Relaxed structures: P6/mmm SrPd5(10-10) on F-43m InP(110)

4 cells of SrPd5(10-10) on 4 of InP(110), with [1-213] along [1-1-2]; the film is strained by +4.5% and −0.9% in the plane and −1.5% along its normal. The learned potential PET-MAD placed the film on the substrate, for up to three pairs of terminations. DFT then relaxed up to 6 Å on each side of the interface, with the rest of the substrate held and the rest of the film rigid, and the same atoms of each slab alone.

The interface (44 In, 44 P, 60 Pd and 12 Sr atoms), relaxed in r2SCAN+rVV10:
160
Lattice="4.162 5.886 0 -12.4861 5.886 0 0 0 48" pbc="T T F"
P -6.245 4.235 6.767
P -2.083 4.235 6.767
P 2.079 4.235 6.767
P -6.245 10.121 6.767
In -8.327 5.468 7.428
In -4.165 5.468 7.428
In -0.003 5.468 7.428
In -8.327 11.354 7.428
In -2.079 2.93 8.987
In -10.403 8.816 8.987
In -6.24 8.816 8.987
In -2.079 8.816 8.987
P 0.002 1.466 9.087
P -8.322 7.352 9.087
P -4.16 7.352 9.087
P 0.002 7.352 9.087
P -6.242 4.383 11.121
P -2.08 4.383 11.121
P 2.082 4.383 11.121
P -6.242 10.269 11.121
In -8.322 5.865 11.181
In -4.16 5.865 11.181
In 0.002 5.865 11.181
In -8.322 11.752 11.181
P 0 1.472 13.227
In -6.243 2.943 13.227
In -2.081 2.943 13.227
In 2.081 2.943 13.227
P -8.324 7.357 13.227
P -4.162 7.357 13.227
P 0 7.357 13.227
In -6.243 8.829 13.227
In 0 0 15.308
P -6.243 4.415 15.308
P -2.081 4.415 15.308
P 2.081 4.415 15.308
In -8.324 5.886 15.308
In -4.162 5.886 15.308
In 0 5.886 15.308
P -6.243 10.301 15.308
P 0 1.472 17.389
In -6.243 2.943 17.389
In -2.081 2.943 17.389
In 2.081 2.943 17.389
P -8.324 7.357 17.389
P -4.162 7.357 17.389
P 0 7.357 17.389
In -6.243 8.829 17.389
In 0 0 19.47
P -6.243 4.415 19.47
P -2.081 4.415 19.47
P 2.081 4.415 19.47
In -8.324 5.886 19.47
In -4.162 5.886 19.47
In 0 5.886 19.47
P -6.243 10.301 19.47
P 0 1.472 21.551
In -6.243 2.943 21.551
In -2.081 2.943 21.551
In 2.081 2.943 21.551
P -8.324 7.357 21.551
P -4.162 7.357 21.551
P 0 7.357 21.551
In -6.243 8.829 21.551
P -2.039 4.569 23.54
In -8.396 5.781 23.563
In -4.242 5.847 23.606
In -8.281 11.742 23.567
P -6.292 4.34 23.661
P 2.114 4.413 23.652
In 0.105 5.953 23.666
P -6.288 10.17 23.742
P 0.072 1.604 25.499
In -1.939 3.187 25.631
P -8.398 7.196 25.643
In -2.113 8.607 25.641
P 0.192 7.507 25.711
P -4.257 7.194 25.754
In -10.276 8.922 25.826
In -6.327 8.719 25.938
In 3.71 5.9 27.365
In -8.972 5.86 27.732
P -1.528 4.529 27.881
P -6.516 3.28 28.121
In -4.438 6.206 28.135
In 0.725 7.149 28.22
Pd -9.042 9.304 28.182
P -6.703 9.839 28.362
Pd -1.839 6.704 28.72
Pd -0.984 2.317 28.798
P 1.308 2.77 28.847
Pd -6.792 5.321 29.064
Pd -11.266 6.435 29.439
Pd 0.166 4.752 29.494
Pd -6.212 7.946 29.571
Pd -5.1 3.238 29.834
Pd -2.724 4.24 29.763
Pd 2.693 5.63 29.817
Pd -3.637 8.425 29.794
Pd -8.66 7.189 29.974
Pd -9.529 4.565 30.299
Pd -3.186 1.612 30.796
Pd -4.595 5.969 30.758
Pd 2.013 3.067 30.917
Sr -1.79 6.687 32.041
Sr -0.688 2.331 32.121
Pd 1.266 5.244 32.118
Pd -10.139 6.596 32.11
Pd -5.002 8.28 32.079
Sr -7.89 9.784 32.056
Pd -3.889 3.792 32.151
Sr -7.064 5.137 32.194
Pd 1.908 3.049 33.642
Pd -4.39 6.027 33.571
Pd 0.813 7.46 33.611
Pd -5.457 10.385 33.724
Pd -5.184 3.406 34.416
Pd -2.584 4.144 34.41
Pd 0.019 4.877 34.416
Pd 2.618 5.615 34.41
Pd -11.427 6.349 34.416
Pd -8.827 7.087 34.41
Pd -6.224 7.82 34.416
Pd -3.625 8.558 34.41
Pd -0.766 2.304 35.185
Pd -7.009 5.247 35.185
Pd -1.807 6.718 35.185
Pd -8.05 9.661 35.185
Sr 1.834 3.047 36.688
Pd -1.285 4.511 36.697
Sr -4.409 5.99 36.688
Pd 3.917 5.983 36.697
Pd -7.528 7.454 36.697
Sr 0.794 7.462 36.688
Pd -2.326 8.926 36.697
Sr -5.449 10.405 36.688
Pd -0.767 2.303 38.174
Pd -7.01 5.246 38.174
Pd -1.807 6.718 38.174
Pd -8.05 9.661 38.174
Pd -5.189 3.406 38.991
Pd -2.584 4.145 38.988
Pd 0.013 4.878 38.991
Pd 2.618 5.617 38.988
Pd -11.432 6.349 38.991
Pd -8.827 7.088 38.988
Pd -6.23 7.821 38.991
Pd -3.625 8.56 38.988
Pd 1.839 3.042 39.753
Pd -4.404 5.985 39.753
Pd 0.798 7.457 39.753
Pd -5.445 10.399 39.753
Sr -0.761 2.309 41.129
Sr -7.005 5.252 41.129
Sr -1.802 6.723 41.129
Sr -8.045 9.666 41.129
Pd -3.886 3.779 41.272
Pd 1.316 5.25 41.272
Pd -10.129 6.721 41.272
Pd -4.926 8.193 41.272

The strained slab of P6/mmm SrPd5(10-10) alone (60 Pd and 12 Sr atoms), relaxed in r2SCAN+rVV10:
72
Lattice="4.162 5.886 0 -12.4861 5.886 0 0 0 25.6" pbc="T T F"
Pd -0.771 2.28 6.853
Pd -7.013 5.224 6.853
Pd -1.81 6.694 6.852
Pd -8.053 9.639 6.852
Pd -5.212 3.372 7.371
Pd -2.572 4.132 7.37
Pd -0.01 4.844 7.372
Pd 2.631 5.603 7.37
Pd -11.456 6.316 7.372
Pd -8.815 7.076 7.37
Pd -6.253 7.787 7.372
Pd -3.611 8.546 7.37
Pd 1.832 3.017 7.969
Pd -4.412 5.961 7.966
Pd 0.792 7.432 7.968
Pd -5.451 10.375 7.962
Pd -3.891 3.755 9.631
Pd 1.312 5.226 9.632
Pd -10.133 6.697 9.632
Pd -4.932 8.17 9.631
Sr -0.77 2.291 9.681
Sr -7.012 5.221 9.681
Sr -1.812 6.705 9.681
Sr -8.052 9.648 9.68
Pd 1.834 3.019 11.153
Pd -4.411 5.962 11.153
Pd 0.792 7.434 11.153
Pd -5.451 10.376 11.156
Pd -5.188 3.387 11.921
Pd -2.588 4.125 11.915
Pd 0.015 4.859 11.921
Pd 2.614 5.596 11.915
Pd -11.431 6.33 11.921
Pd -8.831 7.068 11.915
Pd -6.228 7.801 11.921
Pd -3.629 8.539 11.915
Pd -0.77 2.285 12.69
Pd -7.013 5.228 12.69
Pd -1.811 6.699 12.69
Pd -8.054 9.642 12.69
Sr 1.83 3.028 14.193
Pd -1.289 4.493 14.201
Sr -4.413 5.971 14.193
Pd 3.913 5.964 14.201
Pd -7.532 7.436 14.201
Sr 0.79 7.443 14.193
Pd -2.33 8.907 14.201
Sr -5.453 10.386 14.193
Pd -0.771 2.285 15.679
Pd -7.014 5.228 15.679
Pd -1.811 6.699 15.679
Pd -8.054 9.642 15.679
Pd -5.194 3.388 16.496
Pd -2.588 4.127 16.493
Pd 0.009 4.859 16.496
Pd 2.614 5.598 16.493
Pd -11.437 6.331 16.496
Pd -8.832 7.069 16.493
Pd -6.234 7.802 16.496
Pd -3.629 8.541 16.493
Pd 1.835 3.023 17.258
Pd -4.408 5.966 17.258
Pd 0.794 7.438 17.258
Pd -5.449 10.381 17.258
Sr -0.765 2.29 18.633
Sr -7.009 5.233 18.633
Sr -1.806 6.704 18.633
Sr -8.049 9.648 18.633
Pd -3.89 3.76 18.776
Pd 1.312 5.231 18.776
Pd -10.133 6.703 18.776
Pd -4.931 8.174 18.776

The interface (44 In, 44 P, 60 Pd and 12 Sr atoms), relaxed in r2SCAN+rVV10:
160
Lattice="4.162 5.886 0 -12.4861 5.886 0 0 0 48" pbc="T T F"
P -6.245 4.235 6.524
P -2.083 4.235 6.524
P 2.079 4.235 6.524
P -6.245 10.121 6.524
In -8.327 5.468 7.185
In -4.165 5.468 7.185
In -0.003 5.468 7.185
In -8.327 11.354 7.185
In -2.079 2.93 8.745
In -10.403 8.816 8.745
In -6.24 8.816 8.745
In -2.079 8.816 8.745
P 0.002 1.466 8.845
P -8.322 7.352 8.845
P -4.16 7.352 8.845
P 0.002 7.352 8.845
P -6.242 4.383 10.878
P -2.08 4.383 10.878
P 2.082 4.383 10.878
In -8.322 5.865 10.938
In -4.16 5.865 10.938
In 0.002 5.865 10.938
P -6.242 10.269 10.878
In -8.322 11.752 10.938
P 0 1.472 12.985
In -6.243 2.943 12.985
In -2.081 2.943 12.985
In 2.081 2.943 12.985
P -8.324 7.357 12.985
P -4.162 7.357 12.985
P 0 7.357 12.985
In -6.243 8.829 12.985
In 0 0 15.066
P -6.243 4.415 15.066
P -2.081 4.415 15.066
P 2.081 4.415 15.066
In -8.324 5.886 15.066
In -4.162 5.886 15.066
In 0 5.886 15.066
P -6.243 10.301 15.066
P 0 1.472 17.147
In -6.243 2.943 17.147
In -2.081 2.943 17.147
In 2.081 2.943 17.147
P -8.324 7.357 17.147
P -4.162 7.357 17.147
P 0 7.357 17.147
In -6.243 8.829 17.147
In 0 0 19.228
P -6.243 4.415 19.228
P -2.081 4.415 19.228
P 2.081 4.415 19.228
In -8.324 5.886 19.228
In -4.162 5.886 19.228
In 0 5.886 19.228
P -6.243 10.301 19.228
P 0 1.472 21.309
In -6.243 2.943 21.309
In -2.081 2.943 21.309
In 2.081 2.943 21.309
P -8.324 7.357 21.309
P -4.162 7.357 21.309
P 0 7.357 21.309
In -6.243 8.829 21.309
In -0.011 0.048 23.413
P -6.245 4.388 23.377
P -2.083 4.388 23.403
P 2.104 4.415 23.384
In -8.309 5.869 23.352
In -4.168 5.867 23.388
In 0.005 5.853 23.354
P -6.259 10.326 23.408
P 0.006 7.304 25.441
P -8.291 7.397 25.409
In -2.106 8.73 25.402
P -0.016 1.537 25.515
In 2.085 2.964 25.48
P -4.19 7.274 25.486
In -6.159 8.864 25.504
In -2.174 3.034 25.579
In -8.323 5.598 27.155
In 0 5.542 27.257
In -7.963 11.567 27.35
P -6.18 4.1 27.566
P 2.311 4.367 27.596
P -2.327 4.438 27.703
In -4.561 6.078 27.791
P -5.929 9.824 27.978
Pd -10.302 5.984 29.301
Pd -3.969 3.731 29.371
Pd -5.251 8.117 29.426
Sr -0.974 2.298 29.54
Pd 1.221 5.074 29.513
Sr -1.891 7.118 29.587
Sr -8.391 8.926 29.636
Sr -7.196 5.015 30.089
Pd -4.401 5.942 30.888
Pd 0.674 7.319 31.092
Pd 1.557 2.785 31.15
Pd -5.792 10.071 31.254
Pd -11.733 6.119 31.647
Pd -5.341 3.317 31.819
Pd -2.75 3.993 31.77
Pd -0.188 4.736 31.788
Pd -9.116 6.786 31.785
Pd -3.828 8.389 31.849
Pd 2.385 5.385 31.872
Pd -6.43 7.506 31.864
Pd -0.97 2.104 32.596
Pd -2.005 6.542 32.591
Pd -8.252 9.435 32.597
Pd -7.297 5.013 32.861
Sr 1.615 2.849 34.129
Pd -1.502 4.309 34.101
Sr -4.592 5.779 34.081
Pd 3.743 5.78 34.1
Sr 0.595 7.25 34.118
Pd -7.798 7.271 34.132
Pd -2.489 8.689 34.137
Sr -5.712 10.188 34.191
Pd -0.977 2.098 35.625
Pd -7.22 5.041 35.625
Pd -2.018 6.512 35.625
Pd -8.261 9.455 35.625
Pd -5.397 3.202 36.397
Pd -2.794 3.936 36.402
Pd -0.195 4.674 36.397
Pd 2.408 5.407 36.402
Pd -11.64 6.145 36.397
Pd -9.037 6.879 36.402
Pd -6.438 7.617 36.397
Pd -3.835 8.35 36.402
Pd 1.623 2.832 37.165
Pd -4.62 5.775 37.165
Pd 0.582 7.247 37.165
Pd -5.661 10.19 37.165
Sr -0.978 2.101 38.641
Sr -7.22 5.044 38.641
Sr -2.018 6.515 38.641
Sr -8.261 9.458 38.641
Pd -4.098 3.569 38.685
Pd 1.105 5.04 38.685
Pd -10.341 6.512 38.685
Pd -5.138 7.983 38.685
Pd 1.628 2.834 40.35
Pd -4.615 5.777 40.35
Pd 0.588 7.248 40.35
Pd -5.655 10.191 40.35
Pd -5.416 3.189 40.967
Pd -2.782 3.944 40.968
Pd -0.214 4.66 40.967
Pd 2.421 5.416 40.968
Pd -11.659 6.132 40.967
Pd -9.025 6.887 40.968
Pd -6.457 7.603 40.967
Pd -3.822 8.359 40.968
Pd -0.978 2.094 41.489
Pd -7.221 5.037 41.489
Pd -2.018 6.508 41.489
Pd -8.261 9.451 41.489

The strained slab of P6/mmm SrPd5(10-10) alone (60 Pd and 12 Sr atoms), relaxed in r2SCAN+rVV10:
72
Lattice="4.162 5.886 0 -12.4861 5.886 0 0 0 25.6" pbc="T T F"
Pd -4.098 3.572 6.827
Pd 1.106 5.044 6.826
Pd -10.341 6.516 6.826
Pd -5.136 7.987 6.826
Sr -0.973 2.103 7.012
Sr -7.215 5.046 7.013
Sr -2.014 6.521 7.013
Sr -8.257 9.461 7.013
Pd 1.628 2.837 8.343
Pd -4.615 5.78 8.343
Pd 0.587 7.252 8.343
Pd -5.655 10.195 8.342
Pd -5.394 3.208 9.122
Pd -2.796 3.938 9.12
Pd -0.192 4.679 9.121
Pd 2.406 5.41 9.12
Pd -11.637 6.151 9.122
Pd -9.039 6.881 9.12
Pd -6.435 7.623 9.121
Pd -3.837 8.353 9.12
Pd -0.975 2.101 9.968
Pd -7.218 5.044 9.969
Pd -2.015 6.516 9.969
Pd -8.259 9.458 9.969
Sr 1.625 2.839 11.409
Pd -1.496 4.308 11.413
Sr -4.617 5.781 11.409
Pd 3.707 5.78 11.413
Pd -7.739 7.251 11.413
Sr 0.585 7.256 11.409
Pd -2.537 8.723 11.414
Sr -5.659 10.2 11.409
Pd -0.976 2.101 12.913
Pd -7.219 5.044 12.913
Pd -2.017 6.516 12.913
Pd -8.26 9.459 12.913
Pd -5.396 3.205 13.685
Pd -2.793 3.939 13.69
Pd -0.193 4.677 13.685
Pd 2.409 5.411 13.69
Pd -11.639 6.148 13.685
Pd -9.036 6.882 13.69
Pd -6.436 7.62 13.685
Pd -3.834 8.354 13.69
Pd 1.624 2.835 14.453
Pd -4.619 5.778 14.453
Pd 0.584 7.25 14.453
Pd -5.659 10.193 14.453
Sr -0.976 2.104 15.929
Sr -7.219 5.047 15.929
Sr -2.017 6.518 15.929
Sr -8.26 9.461 15.929
Pd -4.097 3.572 15.973
Pd 1.106 5.044 15.973
Pd -10.34 6.515 15.973
Pd -5.137 7.987 15.973
Pd 1.629 2.837 17.638
Pd -4.614 5.78 17.638
Pd 0.589 7.252 17.638
Pd -5.654 10.195 17.638
Pd -5.415 3.192 18.255
Pd -2.78 3.947 18.256
Pd -0.212 4.663 18.255
Pd 2.422 5.419 18.256
Pd -11.658 6.135 18.255
Pd -9.024 6.89 18.256
Pd -6.455 7.607 18.255
Pd -3.821 8.362 18.256
Pd -0.977 2.097 18.777
Pd -7.22 5.04 18.777
Pd -2.017 6.512 18.777
Pd -8.26 9.454 18.777
